Relaxed structures from a DFT study of these cases:
- trichloro(cyclopentadienyl)hafnium adsorbed on a full inhibitor layer of acetylacetone (enol) (bound by Hacac → C5H7O2* + ½ H2; 2.7 per nm²) on bare W(110)
- the reaction HfCpCl3 → Hf(C5H5)Cl2* + Cl* (HfCpCl3 = trichloro(cyclopentadienyl)hafnium) at a full inhibitor layer of acetylacetone (enol) (bound by Hacac → C5H7O2* + ½ H2; 2.7 per nm²) on bare W(110)
- the reaction [C5H7O2]* + HfCpCl3 → Cl* + [C5H7O2]Hf(C5H5)Cl2* (HfCpCl3 = trichloro(cyclopentadienyl)hafnium) at a full inhibitor layer of acetylacetone (enol) (bound by Hacac → C5H7O2* + ½ H2; 2.7 per nm²) on bare W(110)
- the reaction HfCpCl3 → C5H4Cl3Hf* + H* (by C-H scission; HfCpCl3 = trichloro(cyclopentadienyl)hafnium) at a full inhibitor layer of acetylacetone (enol) (bound by Hacac → C5H7O2* + ½ H2; 2.7 per nm²) on bare W(110)
- trichloro(cyclopentadienyl)hafnium adsorbed on a full inhibitor layer of acetylacetone (enol) (bound by Hacac → C5H7O2* + ½ H2; 2.7 per nm²), less one molecule per cell, on bare W(110)
- the reaction HfCpCl3 → Hf(C5H5)Cl2* + Cl* (HfCpCl3 = trichloro(cyclopentadienyl)hafnium) at a full inhibitor layer of acetylacetone (enol) (bound by Hacac → C5H7O2* + ½ H2; 2.7 per nm²), less one molecule per cell, on bare W(110)

They can include metastable forms and reference structures, such as a clean host or a free molecule. Learned potentials proposed many of the starting structures, and made any amorphous part.

A slab (C25Cl3H33HfO8W84), relaxed in r2SCAN+rVV10 with the first 42 atoms held:
154
Lattice="12.9382 0 0 -5.9863 11.47 0 0 0 27.5" pbc="T T F"
W 3.862 0.273 6
W 11.586 0.819 6
W 6.373 1.365 6
W 1.159 1.912 6
W 8.883 2.458 6
W 3.669 3.004 6
W -1.545 3.55 6
W 6.179 4.096 6
W 0.965 4.643 6
W 8.69 5.189 6
W 3.476 5.735 6
W -1.738 6.281 6
W 5.986 6.827 6
W 0.772 7.374 6
W 8.497 7.92 6
W 3.283 8.466 6
W -1.931 9.012 6
W 5.793 9.558 6
W 0.579 10.104 6
W -4.635 10.651 6
W 3.09 11.197 6
W 0 0 8.235
W 7.724 0.546 8.235
W 2.51 1.092 8.235
W 10.235 1.639 8.235
W 5.021 2.185 8.235
W -0.193 2.731 8.235
W 7.531 3.277 8.235
W 2.317 3.823 8.235
W 10.042 4.37 8.235
W 4.828 4.916 8.235
W -0.386 5.462 8.235
W 7.338 6.008 8.235
W 2.124 6.554 8.235
W -3.09 7.101 8.235
W 4.635 7.647 8.235
W -0.579 8.193 8.235
W 7.145 8.739 8.235
W 1.931 9.285 8.235
W -3.283 9.832 8.235
W 4.441 10.378 8.235
W -0.772 10.924 8.235
W 8.668 5.189 10.445
W 0.754 7.374 10.432
W -1.921 8.997 10.449
W 5.782 9.562 10.439
W 3.84 0.278 10.464
W 11.599 0.826 10.452
W 6.367 1.346 10.517
W 1.153 1.893 10.501
W 8.86 2.455 10.466
W 3.655 3.008 10.469
W -1.541 3.531 10.496
W 6.163 4.062 10.492
W 0.945 4.643 10.464
W 3.476 5.715 10.51
W -1.753 6.258 10.463
W 5.98 6.819 10.466
W 8.516 7.923 10.49
W 3.268 8.443 10.46
W 0.599 10.115 10.483
W -4.637 10.631 10.519
W 3.102 11.187 10.452
W 4.44 10.301 12.533
W 2.517 1.034 12.621
W 7.558 3.254 12.635
W -0.386 5.468 12.623
W 7.357 5.962 12.591
W 2.063 6.57 12.646
W -0.572 8.147 12.561
W -0.812 10.89 12.645
W 7.862 0.509 12.712
W 10.207 1.601 12.652
W -0.131 2.775 12.727
W 2.267 3.786 12.713
W 9.981 4.364 12.674
W 4.915 4.951 12.716
W -3.093 7.092 12.677
W 4.672 7.619 12.676
W 7.052 8.69 12.654
W 1.892 9.281 12.678
W -3.163 9.789 12.728
W 4.979 2.105 12.809
W 6.906 11.383 12.831
O 12.001 1.491 14.145
O 4.124 3.723 14.157
O 7.504 1.899 14.255
O -0.617 4.197 14.284
O 4.533 6.382 14.336
O -3.54 8.421 14.311
O 1.491 10.64 14.34
O -3.622 11.169 14.269
C 2.357 5.305 14.618
C 3.151 6.547 14.627
C 8.016 8.419 14.647
C 10.704 1.637 14.722
C 6.151 1.892 14.699
C 10.237 3.008 14.738
C -1.988 4.278 14.684
C 0.101 10.7 14.651
C 5.506 0.568 14.751
C 2.842 3.923 14.765
C 7.41 9.726 14.802
C -4.961 11.073 14.761
H 9.279 3.084 15.244
H 1.418 5.407 15.16
H 7.922 6.352 15.242
H 4.585 0.564 15.331
H -0.043 8.67 15.338
H 6.496 9.68 15.385
H 4.624 11.119 15.495
H -1.783 6.214 15.591
C 7.638 7.342 15.627
H 3.442 8.437 15.593
H 6.284 3.791 15.707
C -0.339 9.675 15.663
C 10.326 0.667 15.786
H 0.854 1.482 15.801
H 6.561 7.34 15.795
C 2.974 7.47 15.802
H -1.425 9.686 15.764
H 9.239 0.689 15.883
C 6.068 2.744 15.938
C -2.144 5.215 15.85
C 0.844 0.416 16.011
H 2.93 2.188 16.018
H 1.915 7.634 16.005
C 2.662 3.243 16.077
H 9.745 5.294 16.135
H 5.091 2.685 16.406
H 1.616 3.317 16.376
H 12.838 0.17 16.493
H 8.152 7.491 16.586
H 0.112 9.869 16.644
H 1.648 0.178 16.717
H 6.813 2.382 16.658
H -1.577 4.844 16.715
H 3.452 7.044 16.694
H 10.78 0.904 16.756
H 3.267 3.727 16.852
H 2.598 10.21 16.904
Cl 5.527 9.23 18.002
C 2.379 10.344 17.953
H 8.395 1.087 18.198
C 8.255 0.108 18.631
H 2.216 8.249 18.691
C 2.17 9.308 18.898
Cl 11.265 1.084 19.631
Hf 4.267 10.445 19.556
C 1.993 11.307 19.996
C 1.92 9.904 20.156
H 7.869 0.574 20.778
H 1.747 9.38 21.083
Cl 4.806 9.472 21.608

A slab (C25Cl3H33HfO8W84), relaxed in r2SCAN+rVV10 with the first 42 atoms held:
154
Lattice="12.9382 0 0 -5.9863 11.47 0 0 0 27.5" pbc="T T F"
W 3.862 0.273 6
W 11.586 0.819 6
W 6.373 1.365 6
W 1.159 1.912 6
W 8.883 2.458 6
W 3.669 3.004 6
W -1.545 3.55 6
W 6.179 4.096 6
W 0.965 4.643 6
W 8.69 5.189 6
W 3.476 5.735 6
W -1.738 6.281 6
W 5.986 6.827 6
W 0.772 7.374 6
W 8.497 7.92 6
W 3.283 8.466 6
W -1.931 9.012 6
W 5.793 9.558 6
W 0.579 10.104 6
W -4.635 10.651 6
W 3.09 11.197 6
W 0 0 8.235
W 7.724 0.546 8.235
W 2.51 1.092 8.235
W 10.235 1.639 8.235
W 5.021 2.185 8.235
W -0.193 2.731 8.235
W 7.531 3.277 8.235
W 2.317 3.823 8.235
W 10.042 4.37 8.235
W 4.828 4.916 8.235
W -0.386 5.462 8.235
W 7.338 6.008 8.235
W 2.124 6.554 8.235
W -3.09 7.101 8.235
W 4.635 7.647 8.235
W -0.579 8.193 8.235
W 7.145 8.739 8.235
W 1.931 9.285 8.235
W -3.283 9.832 8.235
W 4.441 10.378 8.235
W -0.772 10.924 8.235
W 8.668 5.19 10.444
W 0.754 7.374 10.432
W -1.92 8.998 10.448
W 5.782 9.562 10.438
W 3.841 0.278 10.464
W 11.599 0.827 10.451
W 6.368 1.347 10.517
W 1.153 1.893 10.5
W 8.86 2.456 10.466
W 3.655 3.008 10.469
W -1.541 3.531 10.495
W 6.163 4.063 10.493
W 0.944 4.643 10.464
W 3.476 5.715 10.51
W -1.753 6.258 10.463
W 5.98 6.82 10.466
W 8.517 7.923 10.49
W 3.268 8.443 10.46
W 0.6 10.116 10.483
W -4.637 10.631 10.52
W 3.102 11.187 10.452
W 4.44 10.3 12.532
W 2.521 1.036 12.62
W 7.56 3.255 12.635
W -0.385 5.468 12.624
W 7.357 5.965 12.59
W 2.065 6.569 12.644
W -0.571 8.148 12.561
W -0.811 10.89 12.645
W 7.862 0.51 12.713
W 10.208 1.602 12.653
W -0.13 2.773 12.728
W 2.267 3.785 12.711
W 9.982 4.363 12.671
W 4.914 4.952 12.716
W -3.093 7.092 12.678
W 4.672 7.618 12.676
W 7.051 8.693 12.653
W 1.893 9.281 12.678
W -3.162 9.788 12.728
W 4.98 2.106 12.812
W 6.907 11.384 12.829
O 11.999 1.493 14.147
O 4.128 3.724 14.159
O 7.505 1.902 14.256
O -0.611 4.196 14.285
O 4.536 6.383 14.339
O -3.539 8.422 14.313
O 1.492 10.64 14.341
O -3.623 11.17 14.267
C 2.36 5.304 14.616
C 3.155 6.546 14.627
C 8.018 8.419 14.648
C 10.7 1.642 14.724
C 6.152 1.893 14.701
C 10.237 3.015 14.734
C -1.982 4.282 14.683
C 0.102 10.7 14.652
C 5.507 0.569 14.752
C 2.844 3.922 14.764
C 7.408 9.728 14.797
C -4.962 11.075 14.76
H 9.279 3.093 15.241
H 1.421 5.407 15.158
H 4.588 0.565 15.334
H 7.929 6.356 15.254
H -0.043 8.67 15.338
H 6.494 9.682 15.381
H 4.621 11.128 15.507
H -1.775 6.22 15.583
C 7.64 7.347 15.633
H 3.445 8.436 15.594
H 6.282 3.793 15.706
C -0.34 9.675 15.662
C 10.323 0.677 15.793
H 0.855 1.481 15.801
C -2.137 5.222 15.846
H 6.562 7.34 15.796
C 2.975 7.47 15.801
H -1.427 9.685 15.759
H 9.236 0.7 15.89
C 6.069 2.746 15.938
C 0.845 0.416 16.01
H 2.93 2.187 16.017
H 1.915 7.635 15.998
C 2.662 3.242 16.075
H 9.753 5.304 16.133
H 5.094 2.686 16.409
H 1.616 3.317 16.373
H 12.84 0.169 16.494
H 8.149 7.503 16.593
H 0.106 9.868 16.645
H 1.65 0.177 16.715
H 6.816 2.387 16.657
H -1.569 4.853 16.71
H 3.448 7.042 16.695
H 10.778 0.918 16.762
H 3.268 3.726 16.851
H 2.592 10.206 16.891
C 2.362 10.328 17.939
Cl 5.52 9.246 18.006
H 8.358 1.069 18.206
C 8.22 0.085 18.628
H 2.207 8.224 18.655
C 2.151 9.281 18.872
Hf 4.232 10.429 19.562
Cl 11.206 1.077 19.676
C 1.946 11.269 19.987
C 1.882 9.863 20.132
H 7.808 0.527 20.775
H 1.704 9.329 21.052
Cl 4.759 9.436 21.607

A slab (C25Cl3H33HfO8W84), relaxed in r2SCAN+rVV10 with the first 42 atoms held:
154
Lattice="12.9382 0 0 -5.9863 11.47 0 0 0 27.5" pbc="T T F"
W 3.862 0.273 6
W 11.586 0.819 6
W 6.373 1.365 6
W 1.159 1.912 6
W 8.883 2.458 6
W 3.669 3.004 6
W -1.545 3.55 6
W 6.179 4.096 6
W 0.965 4.643 6
W 8.69 5.189 6
W 3.476 5.735 6
W -1.738 6.281 6
W 5.986 6.827 6
W 0.772 7.374 6
W 8.497 7.92 6
W 3.283 8.466 6
W -1.931 9.012 6
W 5.793 9.558 6
W 0.579 10.104 6
W -4.635 10.651 6
W 3.09 11.197 6
W 0 0 8.235
W 7.724 0.546 8.235
W 2.51 1.092 8.235
W 10.235 1.639 8.235
W 5.021 2.185 8.235
W -0.193 2.731 8.235
W 7.531 3.277 8.235
W 2.317 3.823 8.235
W 10.042 4.37 8.235
W 4.828 4.916 8.235
W -0.386 5.462 8.235
W 7.338 6.008 8.235
W 2.124 6.554 8.235
W -3.09 7.101 8.235
W 4.635 7.647 8.235
W -0.579 8.193 8.235
W 7.145 8.739 8.235
W 1.931 9.285 8.235
W -3.283 9.832 8.235
W 4.441 10.378 8.235
W -0.772 10.924 8.235
W 11.593 0.826 10.446
W 8.664 5.19 10.439
W 0.765 7.375 10.442
W -1.918 8.998 10.448
W 5.785 9.554 10.431
W 3.095 11.192 10.445
W 3.843 0.277 10.47
W 6.368 1.347 10.503
W 1.148 1.882 10.491
W 8.857 2.464 10.457
W 3.655 3.006 10.471
W -1.544 3.533 10.49
W 6.158 4.071 10.486
W 0.945 4.644 10.459
W 3.48 5.725 10.53
W -1.756 6.265 10.457
W 5.981 6.808 10.462
W 8.515 7.923 10.492
W 3.272 8.439 10.501
W 0.599 10.112 10.488
W -4.63 10.635 10.517
W 4.465 10.389 12.493
W 2.519 1.011 12.649
W 7.548 3.262 12.637
W -0.398 5.465 12.619
W 7.334 5.963 12.597
W -0.56 8.137 12.558
W 7.07 8.685 12.624
W 7.843 0.542 12.685
W 10.201 1.611 12.67
W -0.159 2.765 12.703
W 2.246 3.729 12.661
W 9.977 4.377 12.652
W 2.041 6.524 12.7
W -3.101 7.094 12.672
W 1.863 9.256 12.714
W -3.136 9.789 12.732
W -0.808 10.888 12.659
W 5.004 2.116 12.786
W 4.901 4.967 12.751
W 4.684 7.595 12.757
W 6.927 11.388 12.808
O 11.999 1.529 14.168
O 4.191 3.662 14.166
O 7.567 1.912 14.265
O -0.562 4.211 14.296
O -3.515 8.425 14.32
O 1.423 10.695 14.278
O -3.542 11.174 14.312
O 4.4 6.299 14.43
C 2.277 5.076 14.54
C 8.037 8.437 14.62
Cl 3.973 9.277 14.577
C 5.504 0.66 14.73
C 10.701 1.708 14.742
C 6.216 1.948 14.685
C 10.24 3.094 14.669
C 2.879 3.747 14.713
C -1.936 4.341 14.652
C 3.009 6.363 14.691
C 7.415 9.755 14.701
C 0.058 10.772 14.665
C -4.915 11.104 14.715
H 1.324 5.083 15.065
H 9.291 3.192 15.189
H 4.591 0.693 15.32
H 7.936 6.399 15.309
H 6.5 9.72 15.287
H -0.023 8.788 15.458
H -1.703 6.268 15.573
C 7.647 7.404 15.642
H 6.364 3.865 15.662
H 0.827 1.457 15.843
C -2.091 5.274 15.82
H 6.568 7.405 15.793
C -0.302 9.805 15.757
H 4.751 11.349 15.849
C 6.145 2.822 15.908
H -1.377 9.82 15.938
C 0.854 0.383 16.002
C 10.391 0.903 15.958
H 3.007 2.034 16.014
C 2.728 3.088 16.042
C 2.64 6.966 16.012
H 9.307 0.878 16.093
H 9.797 5.377 16.092
H 1.563 7.104 16.07
H 3.104 7.958 16.191
H 5.178 2.782 16.394
H 1.688 3.16 16.358
H 12.854 0.088 16.465
H 6.901 2.467 16.621
H 8.141 7.601 16.603
H 1.665 0.139 16.699
H -1.545 4.884 16.691
H 0.227 10.061 16.688
H 3.348 3.599 16.79
H 2.898 6.198 16.812
H 10.849 1.337 16.856
Cl 5.25 9.267 17.956
Cl 5.291 5.513 18.139
H 0.739 7.872 18.184
Hf 3.879 7.385 18.251
C 1.516 7.712 18.917
H 1.583 5.482 19.113
C 1.961 6.45 19.409
H 2.177 9.784 19.38
C 2.253 8.724 19.569
C 2.995 6.694 20.356
C 3.173 8.104 20.447
H 3.539 5.945 20.911
H 3.901 8.614 21.06

A slab (C25Cl3H33HfO8W84), relaxed in r2SCAN+rVV10 with the first 42 atoms held:
154
Lattice="12.9382 0 0 -5.9863 11.47 0 0 0 27.5" pbc="T T F"
W 3.862 0.273 6
W 11.586 0.819 6
W 6.373 1.365 6
W 1.159 1.912 6
W 8.883 2.458 6
W 3.669 3.004 6
W -1.545 3.55 6
W 6.179 4.096 6
W 0.965 4.643 6
W 8.69 5.189 6
W 3.476 5.735 6
W -1.738 6.281 6
W 5.986 6.827 6
W 0.772 7.374 6
W 8.497 7.92 6
W 3.283 8.466 6
W -1.931 9.012 6
W 5.793 9.558 6
W 0.579 10.104 6
W -4.635 10.651 6
W 3.09 11.197 6
W 0 0 8.235
W 7.724 0.546 8.235
W 2.51 1.092 8.235
W 10.235 1.639 8.235
W 5.021 2.185 8.235
W -0.193 2.731 8.235
W 7.531 3.277 8.235
W 2.317 3.823 8.235
W 10.042 4.37 8.235
W 4.828 4.916 8.235
W -0.386 5.462 8.235
W 7.338 6.008 8.235
W 2.124 6.554 8.235
W -3.09 7.101 8.235
W 4.635 7.647 8.235
W -0.579 8.193 8.235
W 7.145 8.739 8.235
W 1.931 9.285 8.235
W -3.283 9.832 8.235
W 4.441 10.378 8.235
W -0.772 10.924 8.235
W 11.593 0.828 10.446
W 8.665 5.188 10.432
W 0.768 7.376 10.444
W -1.918 8.998 10.447
W 5.786 9.555 10.437
W 3.095 11.188 10.448
W 3.842 0.276 10.471
W 6.368 1.344 10.502
W 1.15 1.886 10.491
W 8.857 2.461 10.454
W 3.653 3.005 10.473
W -1.544 3.535 10.491
W 6.157 4.065 10.481
W 0.944 4.646 10.461
W 3.48 5.724 10.534
W -1.756 6.268 10.458
W 5.98 6.809 10.459
W 8.514 7.926 10.489
W 3.272 8.439 10.505
W 0.598 10.109 10.487
W -4.632 10.637 10.516
W 4.466 10.391 12.501
W 2.517 1.009 12.649
W 7.546 3.255 12.631
W -0.396 5.467 12.621
W 7.337 5.954 12.572
W -0.556 8.136 12.559
W 7.073 8.685 12.641
W 7.838 0.538 12.687
W 10.194 1.615 12.666
W -0.16 2.769 12.704
W 2.246 3.738 12.677
W 9.973 4.382 12.652
W 2.051 6.524 12.716
W -3.11 7.097 12.664
W 1.87 9.249 12.724
W -3.144 9.786 12.729
W -0.81 10.884 12.652
W 5.001 2.107 12.789
W 4.904 4.956 12.751
W 4.691 7.588 12.764
W 6.921 11.397 12.794
O 11.988 1.533 14.16
O 4.178 3.653 14.162
O 7.546 1.903 14.262
O -0.565 4.214 14.299
O 1.406 10.691 14.272
O -3.543 11.179 14.314
O 4.436 6.275 14.414
O -3.505 8.433 14.355
C 2.29 5.098 14.55
C -1.939 4.344 14.646
C 8.054 8.479 14.619
Cl 3.916 9.265 14.554
C 5.489 0.638 14.742
C 10.693 1.712 14.738
C 6.194 1.926 14.687
C 10.234 3.097 14.666
C 2.865 3.751 14.721
C 3.033 6.368 14.72
C 7.419 9.783 14.734
C 0.043 10.756 14.667
C -4.916 11.128 14.716
H 1.344 5.128 15.087
H 7.862 6.372 15.079
H 9.285 3.194 15.187
H 4.572 0.67 15.325
H 6.49 9.755 15.301
H -0.047 8.754 15.419
C 7.599 7.362 15.488
H 6.375 3.835 15.629
H -1.702 6.273 15.569
H 6.5 7.366 15.632
C -0.321 9.767 15.736
H 0.865 1.51 15.794
C -2.102 5.283 15.81
H 4.729 11.343 15.82
C 10.376 0.898 15.944
C 6.133 2.804 15.905
H -1.397 9.785 15.918
C 0.854 0.441 15.981
H 9.292 0.873 16.077
H 3.017 2.069 16.06
C 2.729 3.12 16.064
H 9.779 5.394 16.055
C 2.781 6.942 16.102
H 1.757 7.313 16.169
H 12.836 0.189 16.432
H 5.163 2.789 16.388
H 1.693 3.195 16.392
H 3.454 7.754 16.364
H 8.226 7.341 16.464
H 6.881 2.445 16.624
H 1.642 0.186 16.7
H -1.578 4.895 16.695
H 0.209 9.992 16.671
H 10.834 1.315 16.849
H 3.345 3.654 16.799
H 5.246 5.493 16.816
H 2.898 6.151 16.855
H 7.814 4.872 17.325
C 5.78 5.706 17.733
Hf 6.922 7.847 17.945
Cl 5.305 9.543 17.908
C 7.145 5.387 17.998
Cl -4.048 8.853 18.73
C 5.262 6.368 18.875
H 4.261 6.757 18.984
C 7.465 5.853 19.29
H 8.433 5.797 19.763
C 6.312 6.478 19.83
H 6.243 6.95 20.799

A slab (C20H28O8W84), relaxed in r2SCAN+rVV10 with the first 42 atoms held:
140
Lattice="12.9382 0 0 -5.9863 11.47 0 0 0 25" pbc="T T F"
W 3.862 0.273 6
W 11.586 0.819 6
W 6.373 1.365 6
W 1.159 1.912 6
W 8.883 2.458 6
W 3.669 3.004 6
W -1.545 3.55 6
W 6.179 4.096 6
W 0.965 4.643 6
W 8.69 5.189 6
W 3.476 5.735 6
W -1.738 6.281 6
W 5.986 6.827 6
W 0.772 7.374 6
W 8.497 7.92 6
W 3.283 8.466 6
W -1.931 9.012 6
W 5.793 9.558 6
W 0.579 10.104 6
W -4.635 10.651 6
W 3.09 11.197 6
W 0 0 8.235
W 7.724 0.546 8.235
W 2.51 1.092 8.235
W 10.235 1.639 8.235
W 5.021 2.185 8.235
W -0.193 2.731 8.235
W 7.531 3.277 8.235
W 2.317 3.823 8.235
W 10.042 4.37 8.235
W 4.828 4.916 8.235
W -0.386 5.462 8.235
W 7.338 6.008 8.235
W 2.124 6.554 8.235
W -3.09 7.101 8.235
W 4.635 7.647 8.235
W -0.579 8.193 8.235
W 7.145 8.739 8.235
W 1.931 9.285 8.235
W -3.283 9.832 8.235
W 4.441 10.378 8.235
W -0.772 10.924 8.235
W 8.669 5.19 10.445
W 0.753 7.373 10.432
W -1.92 8.997 10.449
W 5.781 9.562 10.439
W 3.841 0.278 10.465
W 11.599 0.826 10.451
W 6.368 1.347 10.516
W 1.152 1.893 10.501
W 8.861 2.457 10.465
W 3.655 3.008 10.47
W -1.541 3.531 10.497
W 6.163 4.063 10.491
W 0.945 4.643 10.464
W 3.476 5.715 10.51
W -1.753 6.258 10.464
W 5.98 6.82 10.467
W 8.517 7.924 10.491
W 3.268 8.443 10.458
W 0.599 10.115 10.483
W -4.637 10.631 10.519
W 3.102 11.188 10.451
W 4.439 10.299 12.531
W 2.519 1.034 12.62
W 7.559 3.255 12.636
W -0.386 5.466 12.626
W 7.357 5.964 12.589
W 2.065 6.569 12.644
W -0.572 8.145 12.561
W -0.811 10.888 12.648
W 7.863 0.512 12.705
W 10.21 1.598 12.655
W -0.133 2.775 12.729
W 2.267 3.786 12.714
W 9.982 4.363 12.675
W 4.916 4.951 12.715
W -3.095 7.093 12.68
W 4.671 7.619 12.678
W 7.051 8.694 12.657
W 1.893 9.278 12.673
W -3.16 9.789 12.728
W 4.982 2.105 12.808
W 6.906 11.385 12.828
O 11.991 1.488 14.144
O 4.127 3.726 14.157
O 7.51 1.902 14.25
O -0.616 4.195 14.289
O 4.541 6.386 14.342
O -3.541 8.427 14.315
O 1.492 10.647 14.316
O -3.607 11.174 14.273
C 2.363 5.313 14.615
C 3.16 6.556 14.627
C 8.014 8.43 14.648
C 5.51 0.574 14.742
C 10.692 1.632 14.73
C 6.158 1.898 14.695
C 10.232 3.008 14.739
C -1.988 4.275 14.687
C 0.109 10.705 14.651
C 2.846 3.931 14.766
C 7.41 9.744 14.793
C -4.949 11.088 14.752
H 9.273 3.087 15.244
H 1.425 5.417 15.159
H 4.593 0.569 15.326
H 7.914 6.372 15.272
H -0.024 8.683 15.363
H 6.497 9.705 15.378
H 4.633 11.123 15.522
H -1.785 6.214 15.587
C 7.638 7.368 15.644
H 3.412 8.459 15.593
H 6.297 3.793 15.706
C -0.288 9.695 15.693
C 10.329 0.669 15.81
H 0.877 1.502 15.779
C -2.147 5.216 15.849
H 6.561 7.37 15.815
C 2.972 7.479 15.8
H 9.245 0.674 15.931
C 6.078 2.746 15.936
H -1.366 9.723 15.858
C 0.858 0.438 15.997
H 2.942 2.205 16.031
H 1.912 7.621 16.009
C 2.671 3.26 16.084
H 9.741 5.296 16.13
H 5.1 2.691 16.401
H 1.627 3.336 16.386
H -0.091 0.206 16.475
H 8.159 7.527 16.598
H 0.23 9.894 16.641
H 1.661 0.201 16.705
H 6.821 2.381 16.656
H -1.582 4.85 16.716
H 3.453 7.058 16.693
H 10.794 0.919 16.772
H 3.28 3.751 16.852

A slab (C25Cl3H33HfO8W84), relaxed in r2SCAN+rVV10 with the first 42 atoms held:
154
Lattice="12.9382 0 0 -5.9863 11.47 0 0 0 27.5" pbc="T T F"
W 3.862 0.273 6
W 11.586 0.819 6
W 6.373 1.365 6
W 1.159 1.912 6
W 8.883 2.458 6
W 3.669 3.004 6
W -1.545 3.55 6
W 6.179 4.096 6
W 0.965 4.643 6
W 8.69 5.189 6
W 3.476 5.735 6
W -1.738 6.281 6
W 5.986 6.827 6
W 0.772 7.374 6
W 8.497 7.92 6
W 3.283 8.466 6
W -1.931 9.012 6
W 5.793 9.558 6
W 0.579 10.104 6
W -4.635 10.651 6
W 3.09 11.197 6
W 0 0 8.235
W 7.724 0.546 8.235
W 2.51 1.092 8.235
W 10.235 1.639 8.235
W 5.021 2.185 8.235
W -0.193 2.731 8.235
W 7.531 3.277 8.235
W 2.317 3.823 8.235
W 10.042 4.37 8.235
W 4.828 4.916 8.235
W -0.386 5.462 8.235
W 7.338 6.008 8.235
W 2.124 6.554 8.235
W -3.09 7.101 8.235
W 4.635 7.647 8.235
W -0.579 8.193 8.235
W 7.145 8.739 8.235
W 1.931 9.285 8.235
W -3.283 9.832 8.235
W 4.441 10.378 8.235
W -0.772 10.924 8.235
W 11.601 0.827 10.443
W 8.677 5.182 10.445
W 0.753 7.383 10.45
W 3.105 11.172 10.435
W 3.839 0.283 10.462
W 6.37 1.343 10.495
W 1.148 1.9 10.492
W 8.867 2.465 10.456
W 3.642 3.009 10.477
W -1.538 3.54 10.492
W 6.162 4.069 10.458
W 0.942 4.647 10.473
W 3.468 5.715 10.497
W -1.737 6.282 10.489
W 5.977 6.835 10.461
W 8.52 7.922 10.479
W 3.264 8.444 10.455
W -1.911 9.008 10.478
W 5.783 9.557 10.45
W 0.572 10.09 10.515
W -4.632 10.629 10.502
W 4.432 10.272 12.54
W 7.867 0.506 12.638
W 2.502 1.039 12.635
W 10.211 1.567 12.592
W 7.539 3.249 12.642
W -0.411 5.464 12.61
W 7.35 5.927 12.552
W 4.987 2.13 12.732
W 2.252 3.782 12.74
W 9.97 4.344 12.709
W 4.911 4.929 12.658
W 2.117 6.519 12.658
W -3.119 7.067 12.666
W 4.662 7.596 12.693
W 7.043 8.714 12.702
W 1.9 9.272 12.656
W -3.21 9.837 12.68
W -0.808 10.883 12.703
W -0.136 2.775 12.755
W 6.934 11.43 12.792
W -0.649 8.173 12.87
H 1.116 7.887 13.706
O -3.97 8.447 14.034
O 12.042 1.431 14.153
O 7.673 1.901 14.231
O 4.249 3.684 14.155
O 1.524 10.754 14.249
O -0.797 4.186 14.267
O 4.733 6.307 14.336
O -3.522 11.17 14.323
C 5.535 0.795 14.551
C 6.333 2.046 14.591
C 2.511 5.29 14.59
C 3.368 6.513 14.612
C 10.72 1.48 14.677
C 10.191 2.806 14.743
C 10.778 4.126 14.724
C 7.714 8.559 14.711
C 0.174 10.889 14.683
C -4.872 11.202 14.744
C 2.984 3.896 14.763
C 7.301 9.955 14.78
C -1.054 7.896 15.036
H 4.677 0.831 15.223
H 9.227 2.808 15.232
H 1.631 5.383 15.215
H 4.565 10.9 15.306
H 7.73 6.558 15.427
H 6.404 10.046 15.383
H 6.511 3.933 15.631
H 0.617 6.564 15.585
H 3.837 8.341 15.62
C 10.335 0.439 15.679
H 1.058 1.67 15.665
H -2.391 6.016 15.738
H -2.759 9.198 15.672
H 9.256 0.486 15.829
C 6.264 2.887 15.841
C 3.234 7.445 15.789
C 7.477 7.561 15.792
C 0.963 0.624 15.942
C -2.507 4.956 15.922
C -0.247 7.114 15.902
H 2.207 7.765 15.945
C -2.036 8.438 15.923
H 3.131 2.255 16.147
C 2.857 3.309 16.131
H 6.421 7.558 16.06
C 0.115 10.442 16.109
H 9.383 4.769 16.162
H 0.504 9.415 16.17
H 5.29 2.849 16.312
H -0.001 0.486 16.424
H 7.002 2.491 16.549
H 1.829 3.403 16.479
H -0.912 10.523 16.46
H 10.828 0.574 16.648
H 1.745 0.371 16.668
H 3.587 6.956 16.705
H 8.08 7.768 16.683
H 0.758 11.109 16.696
H 3.497 3.855 16.835
H -1.903 4.664 16.789
C -0.721 7.093 17.233
C -1.899 7.928 17.233
H -0.461 6.341 17.97
H -2.653 7.982 18.016
Hf -0.263 9.053 18.498
Cl 2.068 9.287 18.568
Cl -1.459 11.016 19
Cl -0.638 7.917 20.476
